Relaxed crystal structures

K2FeIO6 (Fm-3m), relaxed in r2SCAN+rVV10:
{"group": "Fm-3m", "cell": {"a": 7.812}, "sites": [["K", "8c", 0.25, 0.25, 0.25], ["Fe", "4a", 0, 0, 0], ["I", "4b", 0.5, 0.5, 0.5], ["O", "24e", 0.2584, 0, 0]]}

Sr2FeSbO6 (Fm-3m), relaxed in r2SCAN+rVV10:
{"group": "Fm-3m", "cell": {"a": 7.911}, "sites": [["Sr", "8c", 0.25, 0.25, 0.25], ["Fe", "4a", 0, 0, 0], ["Sb", "4b", 0.5, 0.5, 0.5], ["O", "24e", 0.2512, 0, 0]]}

K2CuIO6 (Fm-3m), relaxed in r2SCAN+rVV10:
{"group": "Fm-3m", "cell": {"a": 7.849}, "sites": [["K", "8c", 0.25, 0.25, 0.25], ["Cu", "4a", 0, 0, 0], ["I", "4b", 0.5, 0.5, 0.5], ["O", "24e", 0.2595, 0, 0]]}

Ag2FeIO6 (R-3), relaxed in r2SCAN+rVV10:
{"group": "R-3", "cell": {"a": 5.431, "c": 13.362}, "sites": [["Ag", "6c", 0, 0, 0.2497], ["Fe", "3a", 0, 0, 0], ["I", "3b", 0, 0, 0.5], ["O", "18f", 0.1022, 0.346, 0.0853]]}

Rb2FeIO6 (Fm-3m), relaxed in r2SCAN+rVV10:
{"group": "Fm-3m", "cell": {"a": 7.954}, "sites": [["Rb", "8c", 0.25, 0.25, 0.25], ["Fe", "4a", 0, 0, 0], ["I", "4b", 0.5, 0.5, 0.5], ["O", "24e", 0.2602, 0, 0]]}
